Relaxed structures: amorphous SiO2/HfO2 with an oxide layer of 75% Ta and 25% Nd

Each slab has the added oxide between SiO2 below and HfO2 above. Learned potentials melted, quenched and relaxed it. DFT then relaxed only its middle, for up to 12 steps.

A slab (Hf24Nd2O114Si24Ta6), relaxed in r2SCAN:
170
Lattice="10.5 0 0 0 10.5 0 0 0 30" pbc="T T F"
O 10.183 8.895 5.294
O 0.717 1.18 5.517
O 10.373 3.712 5.643
O 9.416 6.224 5.565
O 7.665 4.291 5.914
O 4.187 0.811 6.012
Si 0.645 10.102 5.989
O 5.076 3.48 6.057
Si 9.2 7.764 6.06
O 7.568 8.087 6.114
O 2.205 9.547 6.145
O 2.51 2.918 6.194
Si 9.216 4.729 6.219
Si 0.905 2.618 6.319
O 4.89 8.663 6.467
Si 3.995 2.358 6.586
O 5.842 6.102 6.624
Si 6.223 4.49 6.662
Si 3.746 9.859 6.685
Si 6.169 7.696 6.922
O 10.27 10.38 7.322
O 9.73 7.758 7.595
O 9.373 4.705 7.849
O 0.59 2.769 7.939
O 4.166 2.169 8.206
O 6.368 3.982 8.19
Si 9.988 9.17 8.336
O 3.679 10.112 8.305
O 6.127 0.39 8.487
O 6.428 7.874 8.546
Si 10.389 3.931 8.861
Si 4.596 0.791 8.968
O 0.977 9.071 8.956
O 8.571 9.499 9.013
O 0.885 5.045 9.501
Si 7.251 10.297 9.586
Si 6.259 4.462 9.775
O 9.771 2.994 10.006
Si 6.874 7.529 10.032
O 6.129 6.054 10.178
O 7.795 1.138 10.315
O 5.006 3.709 10.51
O 8.387 7.199 10.55
O 4.448 0.644 10.567
O 7.5 3.842 10.559
Si 1.153 8.825 10.576
O 6.613 9.103 10.567
Si 8.442 2.555 10.804
O 1.629 7.291 10.786
Si 1.5 5.678 10.852
O 2.975 5.141 11.197
O 2.126 9.981 11.161
O 2.734 2.234 11.439
O 10.21 8.929 11.352
Si 3.159 0.655 11.576
Si 9.059 7.894 11.867
Ta 3.879 3.672 11.996
O 0.653 5.106 12.119
O 8.759 2.409 12.349
O 7.845 8.426 12.857
O 9.545 6.883 13.035
O 3.534 0.522 13.155
O 5.113 2.701 13.183
O 4.48 5.067 13.425
O 6.967 0.741 13.53
O 0.309 1.252 13.621
O 2.209 3.529 13.646
Si 1.278 4.891 13.589
O 2.191 6.179 14.035
Hf 8.806 1.496 14.065
Si 8.19 7.292 14.056
Ta 5.282 0.992 14.197
O 7.55 5.733 14.2
O 4.593 7.487 14.316
Si 3.75 6.124 14.424
Ta 1.783 1.664 14.667
O 0.139 4.749 14.717
O 8.334 3.261 15.033
Nd 5.87 4.089 15.113
O 5.092 9.843 15.1
O 7.108 8.124 15.169
O 9.019 10.333 15.231
Si 5.505 8.33 15.378
O 3.651 1.907 15.466
Ta 8.944 5.016 15.469
O 9.219 7.125 15.479
O 1.808 10.373 15.523
O 6.029 1.853 15.792
O 0.893 2.444 16.018
O 3.996 5.522 15.957
Hf 8.806 8.943 16.47
O 7.211 5.186 16.723
O 5.161 7.836 16.858
O 2.383 7.758 17.067
Ta 2.098 9.584 17.177
Hf 4.557 1.585 17.304
O 9.478 4.786 17.285
O 3.808 10.203 17.438
O 7.303 9.609 17.532
O 10.479 9.559 17.596
Hf 3.93 6.644 17.765
Nd 0.912 3.629 17.942
O 2.754 2.087 18.306
O 5.309 3.156 18.256
Ta 7.855 5.416 18.496
O 2.608 5.216 18.634
O 8.734 7.117 18.62
O 5.949 6.087 18.823
O 6.03 0.853 18.979
O 9.909 1.912 19.051
Si 6.943 9.978 19.052
O 1.919 10.206 19.12
Hf 10.254 10.377 19.464
O 7.462 3.85 19.675
O 9.558 4.937 19.744
O 3.625 7.841 19.663
O 8.387 9.971 19.827
O 6.083 8.924 19.894
Hf 5.932 2.579 20.067
Hf 2.521 1.696 20.256
O 1.219 3.339 20.366
O 0.444 8.553 20.39
Hf 9.691 6.907 20.459
Hf 5.792 7.144 20.51
Hf 9.228 2.981 20.569
O 3.961 3.142 20.632
Hf 2.604 4.837 20.558
Hf 2.499 9.038 20.709
O 3.773 0.247 20.973
O 7.699 1.76 20.98
O 7.687 6.422 20.977
O 0.809 0.705 21.065
O 4.264 5.889 21.108
O 0.938 6.022 21.07
O 2.456 2.181 22.649
O 5.955 2.178 22.649
O 2.454 7.43 22.647
O 5.958 7.427 22.645
O 9.466 7.433 22.648
O 9.461 2.183 22.651
O 2.452 4.903 22.846
O 5.955 4.9 22.842
O 9.456 4.903 22.842
O 2.457 10.153 22.849
O 5.956 10.15 22.843
O 9.458 10.153 22.847
Hf 0.707 0.768 23.135
Hf 4.205 0.767 23.134
Hf 7.705 0.765 23.134
Hf 0.705 6.02 23.131
Hf 4.203 6.015 23.128
Hf 7.704 6.015 23.13
Hf 2.452 3.43 24.234
Hf 5.952 3.429 24.234
Hf 9.455 3.432 24.234
Hf 2.456 8.679 24.234
Hf 5.956 8.677 24.232
Hf 9.459 8.681 24.236
O 0.705 2.139 24.607
O 4.204 2.134 24.607
O 7.701 2.134 24.605
O 0.706 7.386 24.608
O 4.207 7.382 24.601
O 7.706 7.384 24.601
O 0.701 4.581 24.661
O 4.204 4.575 24.655
O 7.704 4.576 24.657
O 0.708 9.829 24.664
O 4.207 9.823 24.659
O 7.704 9.825 24.66

A slab (Hf24Nd2O114Si24Ta6), relaxed in r2SCAN:
170
Lattice="10.5 0 0 0 10.5 0 0 0 30" pbc="T T F"
O 1.71 0.561 5.388
O 2.025 3.406 5.515
O 8.828 3.955 5.826
O 2.77 6.049 5.778
O 9.518 6.581 5.768
O 4.935 7.755 5.891
O 2.35 8.626 5.896
O 10.242 9.147 5.862
Si 1.447 2 6.109
O 10.325 1.927 6.231
Si 1.227 9.735 6.231
O 7.623 1.511 6.336
Si 3.375 7.465 6.346
O 7.717 8.217 6.442
Si 2.111 4.739 6.491
Si 9.323 7.994 6.55
Si 8.882 2.516 6.603
Si 9.522 5.212 6.61
Si 6.15 8.318 6.862
O 0.576 4.932 6.99
O 5.924 9.937 6.955
Si 6.875 0.625 7.502
O 2.175 1.933 7.566
O 3.033 4.495 7.787
O 1.116 10.161 7.821
O 8.635 5.38 7.978
O 3.365 7.484 7.971
O 9.944 7.774 8.056
O 8.842 2.826 8.201
O 5.944 7.46 8.242
O 8.086 10.448 8.348
O 5.98 1.523 8.495
Si 1.67 0.915 8.718
Si 8.258 4.146 8.953
Si 4.543 7.228 9.061
O 6.67 3.954 9.176
O 0.17 1.319 9.29
Si 9.264 0.466 9.408
Si 3.403 4.467 9.354
Si 5.77 2.651 9.626
O 4.328 5.75 9.65
O 4.246 3.134 9.672
Si 9.776 7.954 9.706
O 2.77 0.649 9.839
O 9.72 9.534 9.931
O 9.177 4.382 10.219
O 4.604 8.25 10.319
O 2.136 4.457 10.382
O 8.532 7.236 10.485
O 8.448 1.182 10.556
O 0.467 7.735 10.85
O 6.139 2.117 11.109
Si 2.508 0.746 11.462
O 6.29 6.679 11.593
O 1.772 2.171 11.684
Si 5.501 8.132 11.688
O 1.371 10.138 11.747
Si 7.562 1.702 11.759
Si 1.739 3.757 11.796
Si 9.211 4.221 11.796
O 6.738 9.244 11.785
Si 7.858 6.821 11.935
Si 0.402 8.915 12.011
O 8.31 3.017 12.242
O 0.233 4.14 12.265
O 3.718 0.554 12.45
O 8.597 5.515 12.512
O 9.467 9.481 12.528
O 7.571 0.716 13.034
O 4.648 8.219 13.012
Si 7.881 9.5 12.996
O 2.627 4.25 13.076
O 7.92 7.739 13.331
O 1.159 8.229 13.321
Nd 3.81 9.777 14.268
O 8.378 3.282 14.614
O 3.261 6.312 14.725
O 7.648 9.602 14.718
O 0.592 5.674 14.787
Ta 2.381 4.587 14.943
Ta 1.087 7.571 15.045
O 0.746 3.313 15.327
Ta 9.422 4.508 15.356
O 5.312 0.581 15.48
O 8.297 6.029 15.513
Ta 7.615 7.849 15.591
O 10.01 8.186 15.591
Nd 7.593 1.354 15.665
O 3.466 3.308 15.751
O 5.734 7.764 15.825
O 9.868 0.805 15.933
O 2.407 0.86 15.854
O 2.533 8.4 15.985
Ta 0.865 1.686 16.448
O 5.388 5.335 16.395
Ta 4.108 6.677 16.563
Hf 4.342 1.75 16.672
O 2.419 5.436 16.827
O 6.107 2.727 16.895
O 9.261 3.794 17.053
O 8.023 8.437 17.326
O 1.216 2.781 18.04
O 3.893 8.013 18.043
O 8.09 0.602 18.111
Hf 5.887 4.367 18.12
O 0.71 0.33 18.192
O 3.78 0.485 18.218
O 0.681 8.292 18.295
O 7.541 5.712 18.403
Hf 9.435 9.554 18.399
O 4.182 5.632 18.477
Hf 2.418 9.368 18.545
O 4.225 3.096 18.589
O 0.495 5.358 18.699
Hf 2.397 4.41 18.767
Hf 9.086 4.404 18.947
O 7.26 3.311 19.256
O 9.187 8.127 19.817
Hf 7.753 1.489 19.864
Hf 0.734 1.643 19.883
Hf 3.99 1.571 19.944
Hf 0.573 6.977 19.906
O 5.892 8.161 19.924
O 9.584 2.771 19.977
Hf 7.449 7 19.984
Hf 4.245 7.052 19.974
O 2.419 8.146 20.135
O 9.468 0.235 20.307
O 2.37 0.258 20.328
O 5.866 0.832 20.333
O 2.326 2.871 20.262
O 2.387 5.638 20.378
O 5.838 5.603 20.431
O 9.286 5.705 20.488
O 0.61 1.537 22.055
O 4.116 1.533 22.061
O 7.617 1.54 22.066
O 0.615 6.783 22.051
O 4.125 6.781 22.056
O 7.632 6.788 22.06
O 0.618 9.509 22.245
O 4.123 9.506 22.248
O 0.62 4.255 22.252
O 4.122 4.254 22.256
O 7.621 4.261 22.263
O 7.622 9.51 22.255
Hf 2.369 0.121 22.534
Hf 5.872 0.125 22.546
Hf 9.369 0.129 22.54
Hf 2.371 5.368 22.538
Hf 5.872 5.372 22.545
Hf 9.374 5.376 22.542
Hf 0.617 2.784 23.644
Hf 4.117 2.783 23.648
Hf 0.621 8.037 23.634
Hf 4.123 8.035 23.639
Hf 7.627 8.038 23.644
Hf 7.618 2.79 23.652
O 2.362 1.488 24.009
O 5.864 1.49 24.022
O 9.37 1.495 24.018
O 2.371 6.74 24.004
O 5.877 6.741 24.015
O 9.381 6.744 24.017
O 2.369 3.931 24.072
O 5.866 3.934 24.076
O 9.371 3.938 24.073
O 2.372 9.182 24.059
O 5.872 9.182 24.068
O 9.374 9.188 24.066

A slab (Hf24Nd2O114Si24Ta6), relaxed in r2SCAN:
170
Lattice="10.5 0 0 0 10.5 0 0 0 30" pbc="T T F"
O 8.546 9.016 5.28
O 9.991 1.163 5.477
O 8.214 6.169 5.51
O 1.482 3.083 5.906
O 9.409 3.753 5.923
Si 7.879 7.685 6.044
Si 9.007 10.452 6.032
O 6.736 4.058 6.106
O 7.59 0.715 6.249
O 2.165 5.665 6.189
O 6.249 7.796 6.199
Si 10.462 2.546 6.266
Si 8.198 4.75 6.353
O 4.088 3.887 6.526
O 3.49 7.952 6.493
Si 2.477 4.132 6.674
O 5.176 10.099 6.715
Si 4.969 8.501 6.937
Si 2.273 7.023 7.087
O 0.841 7.789 7.136
Si 5.566 3.624 7.154
Si 6.334 0.602 7.267
O 9.816 9.944 7.357
O 5.664 2.043 7.467
O 8.616 7.689 7.481
O 10.492 2.224 7.849
Si 10.016 8.405 7.858
O 8.33 4.993 7.97
O 2.137 4.033 8.258
O 4.992 8.235 8.526
O 6.987 0.029 8.632
O 5.89 4.426 8.553
O 2.608 6.528 8.612
Si 7.31 4.896 9.234
Si 10.444 1.777 9.385
Si 2.337 5.136 9.418
O 10.424 8.215 9.43
O 2.981 9.659 9.511
O 0.879 0.497 9.661
O 8.94 1.35 9.694
Si 4.252 8.742 9.845
Si 7.829 0.24 9.993
O 7.154 6.321 9.986
O 3.062 1.803 10.225
O 7.721 3.8 10.336
O 3.527 4.45 10.31
O 0.991 5.353 10.312
O 8.39 9.294 10.342
Si 2.32 0.38 10.363
O 0.459 2.88 10.439
Si 9.691 8.505 10.848
O 5.194 9.662 10.85
O 5.395 2.437 10.947
Si 3.869 2.995 10.967
O 4.128 7.57 11.014
O 7.195 0.68 11.396
Si 0.462 4.209 11.355
Si 7.552 6.721 11.519
O 9.109 7.154 11.541
O 2.244 0.018 11.947
Si 7.95 4.024 11.928
Si 5.157 8.455 11.972
O 0.003 9.293 11.994
Si 6.197 1.667 12.123
O 9.522 4.224 12.055
O 6.616 7.841 12.165
O 7.28 5.401 12.422
O 3.681 3.169 12.552
O 1.44 4.351 12.619
O 7.193 2.852 12.789
Si 0.947 10.254 12.913
O 0.27 1.177 13.309
O 5.506 0.998 13.448
O 4.613 8.861 13.407
Ta 2.808 4.172 13.94
O 1.396 9.512 14.296
O 3.025 5.937 14.646
O 9.549 3.939 14.704
Ta 4.627 10.114 14.847
Ta 10.156 2.147 14.914
O 8.547 1.339 15.05
O 4.315 3.463 15.006
O 1.744 3.168 15.081
Nd 6.525 2.47 15.204
O 3.32 0.821 15.358
O 3.643 8.818 15.907
O 0.832 0.927 16.011
O 5.969 0.036 16.062
O 7.278 4.344 16.145
O 9.226 6.481 16.074
Ta 1.763 9.652 16.206
Ta 9.175 4.67 16.505
Ta 3.266 6.574 16.476
O 1.542 7.721 16.495
Hf 3.252 2.635 16.553
O 5.038 6.626 16.745
O 10.054 2.839 16.837
O 3.071 4.679 17.012
O 5.156 2.321 17.257
O 0.11 9.515 17.334
O 0.401 5.42 17.584
Hf 10.153 7.461 17.582
O 2.485 0.118 17.91
Hf 0.414 1.313 17.989
Nd 5.998 4.897 18.08
Hf 5.79 0.4 18.163
O 1.901 2.704 18.219
O 8.195 7.652 18.209
O 8.37 4.54 18.343
O 2.869 6.664 18.514
O 5.184 9.148 18.719
Hf 1.847 4.706 18.866
O 7.519 10.406 18.937
O 9.349 1.871 19.082
Hf 6.929 8.298 19.447
O 3.915 4.25 19.466
O 4.631 1.122 19.649
O 0.084 7.338 19.589
O 0.619 0.256 19.895
O 6.462 3.478 19.935
O 5.621 6.737 19.852
Hf 2.698 0.202 19.986
Hf 8.594 3.589 20.086
O 0.159 4.364 20.06
Hf 3.692 7.076 20.272
Hf 9.049 0.257 20.404
Hf 4.652 2.928 20.609
O 2.905 8.86 20.82
O 2.255 5.708 20.885
O 2.756 1.926 21.01
O 8.463 5.443 21.002
Hf 10.413 6.139 21.009
O 8.071 8.961 20.972
O 8.049 1.799 21.091
O 4.062 0.108 22.607
O 9.314 0.11 22.615
O 4.061 3.612 22.608
O 9.311 3.613 22.615
O 4.062 7.11 22.607
O 9.313 7.109 22.614
O 1.534 0.115 22.806
O 6.786 0.117 22.806
O 1.532 3.614 22.803
O 6.785 3.616 22.807
O 1.535 7.114 22.805
O 6.787 7.116 22.808
Hf 2.648 1.866 23.091
Hf 7.9 1.866 23.098
Hf 2.649 5.364 23.091
Hf 7.901 5.365 23.1
Hf 2.65 8.864 23.092
Hf 7.902 8.866 23.099
Hf 0.066 0.114 24.198
Hf 5.313 0.114 24.192
Hf 0.066 3.614 24.197
Hf 5.313 3.614 24.192
Hf 0.066 7.114 24.197
Hf 5.313 7.114 24.193
O 1.212 1.865 24.619
O 4.019 1.863 24.562
O 6.46 1.865 24.62
O 9.27 1.866 24.571
O 1.213 5.363 24.618
O 4.02 5.366 24.563
O 6.46 5.364 24.62
O 9.271 5.366 24.574
O 1.212 8.866 24.618
O 4.02 8.862 24.565
O 6.46 8.867 24.619
O 9.272 8.862 24.572

A slab (Hf24Nd2O114Si24Ta6), relaxed in r2SCAN:
170
Lattice="10.5 0 0 0 10.5 0 0 0 30" pbc="T T F"
O 1.194 2.421 5.432
O 9.444 0.815 5.792
O 1.853 4.984 5.815
O 3.773 2.955 5.857
O 1.628 7.661 5.91
O 3.962 6.274 6.136
O 5.391 8.342 6.066
O 7.312 9.922 6.091
O 5.031 0.62 6.206
Si 2.246 3.444 6.15
O 1.341 10.381 6.211
Si 0.433 1.247 6.254
O 9.752 8.802 6.381
Si 2.404 6.354 6.505
O 6.418 5.698 6.637
Si 0.856 8.887 6.649
Si 8.786 10.09 6.644
Si 5.823 9.786 6.68
Si 4.861 2.137 6.764
O 6.269 3.005 6.777
Si 5.295 6.881 6.78
Si 6.443 4.4 7.629
O 2.088 3.343 7.749
O 0.125 1.775 7.758
O 2.34 6.485 8.134
O 1.108 8.76 8.246
O 4.353 1.982 8.316
O 5.719 9.681 8.309
O 8.699 10.322 8.259
O 5.27 7.155 8.382
O 5.158 4.375 8.625
Si 0.986 2.712 8.738
O 7.704 4.504 8.66
Si 1.553 7.498 9.148
Si 5.941 8.342 9.237
Si 5.012 2.914 9.438
O 0.121 3.906 9.385
O 7.543 8.197 9.37
O 0.318 6.614 9.584
Si 8.268 9.625 9.645
O 6.327 2.107 9.894
O 1.637 1.885 9.961
Si 7.725 4.713 10.323
Si 0.045 5.222 10.322
O 2.287 8.205 10.435
O 9.591 9.344 10.519
O 7.238 10.483 10.599
O 3.967 2.924 10.668
O 6.57 5.781 10.736
O 5.267 8.161 10.707
O 3.428 0.197 10.843
O 9.055 5.46 10.807
Si 2.881 1.76 10.977
O 9.218 1.399 11.084
Si 7.5 1.736 11.064
O 7.744 3.394 11.241
Si 2.455 9.474 11.458
Si 9.939 0.03 11.568
O 1.033 5.159 11.618
Si 5.842 6.855 11.674
O 1.028 10.229 11.795
O 4.546 6.034 12.197
O 2.517 1.924 12.525
O 6.879 1.374 12.618
Nd 5.559 9.782 12.573
O 6.578 7.754 12.766
O 3.282 9.069 12.784
O 0.016 7.319 12.882
Si 0.861 5.918 13.037
O 9.203 10.188 13.026
Si 3.76 5.635 13.524
O 2.337 6.48 13.538
O 3.367 4.111 13.642
Si 2.807 2.61 13.956
Ta 9.928 8.695 14.016
O 9.357 2.661 14.194
O 0.305 4.986 14.171
Hf 7.818 1.594 14.407
O 4.035 1.897 14.735
O 0.921 9.359 14.693
O 1.446 2.55 14.776
O 4.513 6.293 14.804
O 5.109 9.322 14.944
Nd 2.958 8.295 15.105
O 9.193 7.742 15.41
O 7.764 10.263 15.381
O 6.48 2.49 15.474
Ta 10.49 3.606 15.527
O 6.835 5.018 16.326
O 9.467 5.171 16.305
Ta 6.335 9.513 16.35
Ta 4.798 2.301 16.487
Ta 5.284 5.94 16.616
O 1.209 7.447 16.645
O 6.607 7.614 16.655
O 9.158 2.727 16.774
O 1.316 4.051 16.846
O 4.358 4.239 16.764
O 5.491 0.549 17
Ta 9.953 6.87 16.984
O 3.167 1.55 17.219
O 3.793 7.374 17.151
Hf 7.917 3.936 17.678
O 9.3 8.36 18.082
O 6.123 2.827 18.226
O 8.576 5.916 18.427
O 0.624 5.99 18.53
O 6.402 9.265 18.494
O 5.89 6.062 18.55
Hf 2.273 7.458 18.601
O 1.45 9.422 18.647
O 0.75 2.245 18.691
Hf 1.846 4.049 18.736
Hf 2.218 0.835 18.837
Hf 7.423 7.553 18.868
O 3.088 5.599 19.239
O 3.268 2.844 19.523
O 8.815 3.735 19.596
O 3.918 0.415 19.732
O 9.063 0.39 19.791
O 3.799 7.967 19.871
Hf 5.165 2.361 19.992
Hf 10.216 9.272 19.987
Hf 9.912 2.113 20.149
Hf 9.912 5.838 20.148
Hf 5.191 9.491 20.118
Hf 4.778 6.027 20.183
O 8.845 7.635 20.397
O 0.776 4.213 20.541
O 0.928 7.515 20.511
O 0.991 0.577 20.626
O 6.237 0.706 20.642
O 5.773 4.202 20.613
O 6.217 7.59 20.595
O 4.973 2.377 22.233
O 10.223 2.379 22.232
O 4.972 5.88 22.232
O 10.222 5.88 22.23
O 4.972 9.378 22.23
O 10.222 9.381 22.23
O 2.251 2.372 22.428
O 7.5 2.373 22.428
O 2.251 5.87 22.427
O 7.501 5.871 22.43
O 2.25 9.372 22.427
O 7.5 9.372 22.427
Hf 1.137 0.622 22.716
Hf 6.387 0.621 22.715
Hf 1.138 4.121 22.715
Hf 6.388 4.123 22.717
Hf 1.138 7.622 22.714
Hf 6.388 7.622 22.716
Hf 3.723 2.371 23.817
Hf 8.974 2.372 23.817
Hf 3.723 5.871 23.817
Hf 8.974 5.872 23.816
Hf 3.724 9.37 23.815
Hf 8.974 9.371 23.816
O 2.578 0.621 24.242
O 5.019 0.623 24.188
O 7.829 0.622 24.24
O 10.269 0.626 24.189
O 2.578 4.12 24.242
O 5.018 4.126 24.188
O 7.828 4.121 24.244
O 10.269 4.127 24.186
O 2.578 7.62 24.24
O 5.019 7.626 24.189
O 7.829 7.622 24.241
O 10.269 7.627 24.186

A slab (Hf24Nd2O114Si24Ta6), relaxed in r2SCAN:
170
Lattice="10.5 0 0 0 10.5 0 0 0 30" pbc="T T F"
O 4.05 3.231 5.404
O 6.595 4.036 5.477
O 1.349 4.02 5.656
O 7.47 6.649 5.667
O 6.12 1.372 5.814
O 5.039 7.69 5.822
O 3.249 5.728 5.887
Si 5.555 2.891 5.989
O 6.96 9.418 6.024
Si 2.902 4.169 6.137
O 9.084 4.483 6.075
Si 7.578 5.099 6.241
Si 6.583 7.89 6.303
O 8.576 0.774 6.495
Si 0.034 3.964 6.641
Si 7.029 0.372 6.75
Si 3.808 7.034 6.651
O 2.605 8.134 6.761
O 0.008 2.388 7.029
O 0.534 10.145 6.993
Si 9.966 0.881 7.305
O 5.448 2.96 7.595
Si 1.488 8.949 7.646
O 2.979 3.756 7.728
O 0.316 5.029 7.832
O 6.995 5.216 7.776
O 6.71 7.757 7.928
O 4.504 6.445 8.025
O 0.514 7.755 8.202
O 6.599 0.377 8.374
Si 6.077 6.374 8.495
Si 4.164 3.02 8.552
O 2.411 9.719 8.732
O 9.461 0.794 8.835
Si 0.559 6.25 8.843
O 3.743 1.508 8.96
Si 7.976 0.203 9.38
Si 2.688 0.56 9.673
O 8.415 9.159 9.745
O 9.652 5.903 9.757
O 4.809 3.769 9.862
O 1.484 1.619 9.991
O 1.689 6.165 9.988
O 6.052 6.079 10.075
O 7.608 4.057 10.275
O 10.116 3.373 10.57
Si 6.063 4.517 10.602
Si 9.094 4.644 10.652
O 7.476 0.878 10.763
O 0.21 8.184 10.942
O 3.389 0.081 11.05
Si 9.181 8.683 11.102
Si 0.8 2.476 11.207
Si 1.491 7.214 11.23
O 2.842 8.055 11.18
O 8.288 7.584 11.866
Si 3.152 9.358 12.07
O 9.17 9.947 12.121
O 0.361 1.298 12.219
O 1.705 3.462 12.168
O 5.826 4.388 12.194
O 8.97 5.137 12.207
Si 7.914 0.461 12.275
O 1.345 6.53 12.685
O 4.43 8.955 12.941
O 8.257 1.839 13.027
O 1.831 9.685 12.951
O 6.792 10.163 13.125
Si 1.108 0.545 13.445
Ta 8.293 6.492 13.435
O 6.267 6.66 13.391
O 2.3 1.55 13.948
Ta 6.045 8.569 13.869
Ta 1.876 3.404 14.103
O 10.274 3.448 14.067
O 3.745 3.94 14.131
Ta 5.556 4.496 14.112
Si 1.104 6.626 14.283
Ta 8.515 3.065 14.403
O 7.848 4.917 14.53
O 9.972 6.731 14.515
O 6.396 2.962 14.642
O 7.88 8.097 14.603
O 0.129 0.389 14.697
O 1.626 5.255 14.959
O 1.821 7.872 15.011
O 5.373 8.801 15.525
O 5.389 5.567 15.685
O 8.789 2.102 16.023
O 1.319 2.84 15.999
Hf 0.379 1.035 16.592
Nd 9.083 7.906 16.634
Si 1.779 8.362 16.599
O 6.198 0.657 16.786
O 0.462 9.362 16.758
O 3.128 9.128 17.016
Nd 1.743 4.711 17.409
O 1.362 7.005 17.405
Hf 5.114 9.454 17.41
Ta 7.532 1.598 17.578
Hf 5.534 5.748 17.635
O 7.109 8.703 17.773
O 1.803 1.034 17.944
O 6.994 3.334 17.917
O 4.006 4.493 18.037
O 9.396 0.886 18.08
O 7.465 6.054 18.121
O 4.743 7.492 18.288
O 4.407 0.286 18.94
O 9.572 4.226 18.934
O 9.405 7.726 18.874
O 7.25 0.822 19.361
O 2.014 3.988 19.547
Hf 7.471 7.714 19.533
Hf 7.569 4.298 19.702
Hf 2.178 0.642 19.77
O 5.729 5.409 19.776
Hf 4.048 4.128 20.071
O 0.6 9.821 20.066
Hf 9.413 0.698 20.168
O 5.818 2.903 20.249
O 0.597 1.884 20.339
Hf 4.243 7.746 20.287
Hf 5.455 0.977 20.429
Hf 0.246 4.039 20.448
O 5.926 8.797 20.354
Hf 10.494 7.878 20.455
O 0.612 6.049 20.591
O 3.429 2.101 20.714
O 8.17 6.008 20.745
O 3.076 9.29 20.718
O 8.614 9.26 20.746
O 8.557 2.583 20.765
O 3.388 5.968 20.782
O 4.485 0.649 22.388
O 9.734 0.649 22.381
O 4.483 4.145 22.389
O 9.732 4.146 22.384
O 4.48 7.643 22.382
O 9.73 7.645 22.377
O 1.955 0.648 22.582
O 7.202 0.644 22.579
O 1.953 4.146 22.583
O 7.202 4.143 22.581
O 1.949 7.646 22.572
O 7.2 7.645 22.571
Hf 3.069 2.398 22.873
Hf 8.318 2.395 22.866
Hf 3.066 5.897 22.866
Hf 8.316 5.895 22.86
Hf 3.066 9.395 22.864
Hf 8.316 9.394 22.858
Hf 0.48 0.645 23.969
Hf 5.731 0.642 23.973
Hf 0.477 4.146 23.972
Hf 5.73 4.144 23.974
Hf 0.477 7.645 23.964
Hf 5.729 7.643 23.966
O 9.681 2.398 24.343
O 4.431 5.898 24.344
O 9.679 5.901 24.34
O 4.433 9.394 24.339
O 9.681 9.396 24.334
O 1.623 2.396 24.396
O 4.432 2.398 24.352
O 6.875 2.392 24.392
O 1.622 5.898 24.39
O 6.874 5.896 24.388
O 1.624 9.393 24.389
O 6.876 9.391 24.389
